Relaxed crystal structures

LaIr2In7 (I4/mmm), relaxed in r2SCAN:
{"group": "I4/mmm", "cell": {"a": 4.627, "c": 21.958}, "sites": [["La", "2a", 0, 0, 0], ["Ir", "4e", 0, 0, 0.175], ["In", "2b", 0, 0, 0.5], ["In", "4d", 0, 0.5, 0.25], ["In", "8g", 0, 0.5, 0.1108]]}

La3Ir2 (R-3), relaxed in r2SCAN:
{"group": "R-3", "cell": {"a": 8.905, "c": 17.461}, "sites": [["La", "3a", 0, 0, 0], ["La", "6c", 0, 0, 0.1977], ["La", "18f", 0.0118, 0.2659, 0.5928], ["Ir", "18f", 0.0169, 0.6165, 0.5719]]}

La3Ir2 (R-3), relaxed in PBEsol:
{"group": "R-3", "cell": {"a": 8.815, "c": 17.083}, "sites": [["La", "3a", 0, 0, 0], ["La", "6c", 0, 0, 0.1983], ["La", "18f", 0.0116, 0.2634, 0.5931], ["Ir", "18f", 0.0175, 0.6156, 0.5708]]}

La9In4 (I4/m), relaxed in r2SCAN:
{"group": "I4/m", "cell": {"a": 12.923, "c": 5.314}, "sites": [["La", "2a", 0, 0, 0], ["La", "8h", 0.0959, 0.3739, 0], ["La", "8h", 0.3064, 0.5983, 0], ["In", "8h", 0.1115, 0.7707, 0]]}

LaIr4In6 (I-42m), relaxed in r2SCAN:
{"group": "I-42m", "cell": {"a": 6.958, "c": 9.967}, "sites": [["La", "2a", 0, 0, 0], ["Ir", "8i", 0.1759, 0.1759, 0.426], ["In", "4c", 0, 0.5, 0], ["In", "8i", 0.1776, 0.1776, 0.7058]]}

La4Ir (I41/amd), relaxed in r2SCAN:
{"group": "I4_1/amd", "origin": 2, "cell": {"a": 8.964, "c": 8.776}, "sites": [["La", "16h", 0, 0.0474, 0.2077], ["Ir", "4a", 0, 0.75, 0.125]]}

La4Ir (Pbcm), no spin, relaxed in r2SCAN:
{"group": "Pbcm", "cell": {"a": 6.63, "b": 7.348, "c": 13.721}, "sites": [["La", "4d", 0.5889, 0.9631, 0.25], ["La", "8e", 0.0766, 0.0952, 0.1179], ["La", "4c", 0.59, 0.25, 0], ["Ir", "4d", 0.1867, 0.7965, 0.25]]}

La4Ir (I41/amd), relaxed in PBEsol:
{"group": "I4_1/amd", "origin": 2, "cell": {"a": 8.795, "c": 8.516}, "sites": [["La", "16h", 0, 0.0513, 0.2086], ["Ir", "4a", 0, 0.75, 0.125]]}

La4Ir (Pbcm), relaxed in PBEsol:
{"group": "Pbcm", "cell": {"a": 6.461, "b": 7.273, "c": 13.196}, "sites": [["La", "4d", 0.5944, 0.9633, 0.25], ["La", "8e", 0.088, 0.1034, 0.1145], ["La", "4c", 0.5992, 0.25, 0], ["Ir", "4d", 0.1819, 0.7999, 0.25]]}

LaIn4 (Imma), relaxed in r2SCAN:
{"group": "Imma", "cell": {"a": 4.898, "b": 7.013, "c": 15.56}, "sites": [["La", "4e", 0, 0.25, 0.388], ["In", "4a", 0, 0, 0], ["In", "4e", 0, 0.25, 0.6045], ["In", "8h", 0, 0.0305, 0.8026]]}

LaIn4 (Cmmm), relaxed in r2SCAN:
{"group": "Cmmm", "cell": {"a": 4.711, "b": 24.234, "c": 4.72}, "sites": [["La", "4i", 0, 0.1017, 0], ["In", "2b", 0.5, 0, 0], ["In", "2d", 0, 0, 0.5], ["In", "4j", 0, 0.4083, 0.5], ["In", "4i", 0, 0.2945, 0], ["In", "4j", 0, 0.2034, 0.5]]}
